Relaxed crystal structures

RhI2Br (C2/m), relaxed in r2SCAN+rVV10:
{"group": "C2/m", "cell": {"a": 6.718, "b": 11.364, "c": 6.749, "beta": 108.18}, "sites": [["Rh", "4g", 0, 0.1636, 0], ["I", "8j", 0.2451, 0.3255, 0.2326], ["Br", "4i", 0.2108, 0, 0.2241]]}

RhI3 (C2/m), relaxed in r2SCAN+rVV10:
{"group": "C2/m", "cell": {"a": 6.799, "b": 11.774, "c": 6.837, "beta": 107.88}, "sites": [["Rh", "4g", 0, 0.1666, 0], ["I", "8j", 0.2471, 0.3238, 0.2309], ["I", "4i", 0.2188, 0, 0.234]]}

CoRhI6 (R3), relaxed in r2SCAN+rVV10:
{"group": "R3", "cell": {"a": 6.726, "c": 19.443}, "sites": [["Co", "3a", 0, 0, 0.3333], ["Rh", "3a", 0, 0, 0.6655], ["I", "9b", 0.3524, 0.9941, 0.076], ["I", "9b", 0.6409, 0.9901, 0.9231]]}

PdRhTe2I2 (C2/m), relaxed in r2SCAN+rVV10:
{"group": "C2/m", "cell": {"a": 17.899, "b": 3.898, "c": 10.056, "beta": 90.51}, "sites": [["Rh", "4i", 0.8249, 0, 0.1092], ["Pd", "4i", 0.5448, 0, 0.2384], ["Te", "4i", 0.3213, 0, 0.9352], ["Te", "4i", 0.9712, 0, 0.1318], ["I", "4i", 0.3154, 0, 0.3002], ["I", "4i", 0.0971, 0, 0.3994]]}

PtRhTe2I2 (C2/m), relaxed in r2SCAN+rVV10:
{"group": "C2/m", "cell": {"a": 18.063, "b": 3.89, "c": 9.852, "beta": 89.6}, "sites": [["Rh", "4i", 0.8238, 0, 0.1115], ["Pt", "4i", 0.5394, 0, 0.2437], ["Te", "4i", 0.3212, 0, 0.9336], ["Te", "4i", 0.9689, 0, 0.1356], ["I", "4i", 0.3109, 0, 0.3065], ["I", "4i", 0.0953, 0, 0.4006]]}

PdRhSe2Br2 (C2/m), relaxed in r2SCAN+rVV10:
{"group": "C2/m", "cell": {"a": 16.977, "b": 3.607, "c": 9.148, "beta": 89.71}, "sites": [["Rh", "4i", 0.8249, 0, 0.1042], ["Pd", "4i", 0.5358, 0, 0.2447], ["Se", "4i", 0.3199, 0, 0.9259], ["Se", "4i", 0.9688, 0, 0.1248], ["Br", "4i", 0.3148, 0, 0.3036], ["Br", "4i", 0.0946, 0, 0.4017]]}

PdRhTe2Br2 (C2/m), relaxed in r2SCAN+rVV10:
{"group": "C2/m", "cell": {"a": 18.06, "b": 3.776, "c": 8.865, "beta": 86.86}, "sites": [["Rh", "4i", 0.8211, 0, 0.1233], ["Pd", "4i", 0.5376, 0, 0.269], ["Te", "4i", 0.3223, 0, 0.924], ["Te", "4i", 0.9652, 0, 0.1511], ["Br", "4i", 0.3029, 0, 0.3235], ["Br", "4i", 0.0947, 0, 0.4203]]}

PdRhS2I2 (C2/m), relaxed in r2SCAN+rVV10:
{"group": "C2/m", "cell": {"a": 15.871, "b": 3.645, "c": 10.634, "beta": 106.15}, "sites": [["Rh", "4i", 0.8432, 0, 0.0855], ["Pd", "4i", 0.5721, 0, 0.2082], ["S", "4i", 0.309, 0, 0.9375], ["S", "4i", 0.9923, 0, 0.0961], ["I", "4i", 0.3723, 0, 0.282], ["I", "4i", 0.1442, 0, 0.3874]]}

PdRhSe2I2 (C2/m), relaxed in r2SCAN+rVV10:
{"group": "C2/m", "cell": {"a": 16.735, "b": 3.746, "c": 10.356, "beta": 94.74}, "sites": [["Rh", "4i", 0.8303, 0, 0.0929], ["Pd", "4i", 0.5473, 0, 0.22], ["Se", "4i", 0.3183, 0, 0.9362], ["Se", "4i", 0.9773, 0, 0.1098], ["I", "4i", 0.3313, 0, 0.2828], ["I", "4i", 0.1011, 0, 0.3875]]}

PdRhSe2I2 (C2/m), relaxed in rev-vdW-DF2:
{"group": "C2/m", "cell": {"a": 16.702, "b": 3.782, "c": 10.228, "beta": 93.33}, "sites": [["Rh", "4i", 0.8293, 0, 0.0967], ["Pd", "4i", 0.5481, 0, 0.2224], ["Se", "4i", 0.3202, 0, 0.9378], ["Se", "4i", 0.9767, 0, 0.1141], ["I", "4i", 0.3284, 0, 0.2874], ["I", "4i", 0.1013, 0, 0.3911]]}
